Relaxed crystal structures

AuPO4 (C2/c), relaxed in r2SCAN:
{"group": "C2/c", "cell": {"a": 7.738, "b": 5.721, "c": 7.736, "beta": 97.61}, "sites": [["Au", "4c", 0.25, 0.25, 0], ["P", "4e", 0, 0.0758, 0.25], ["O", "8f", 0.0204, 0.2272, 0.0884], ["O", "8f", 0.1689, 0.0694, 0.7852]]}

PbSnO4 (P2/c), relaxed in r2SCAN:
{"group": "P2/c", "cell": {"a": 4.889, "b": 5.874, "c": 5.352, "beta": 91.81}, "sites": [["Sn", "2e", 0, 0.1631, 0.25], ["Pb", "2f", 0.5, 0.6784, 0.25], ["O", "4g", 0.2235, 0.0973, 0.9347], ["O", "4g", 0.2614, 0.3913, 0.414]]}
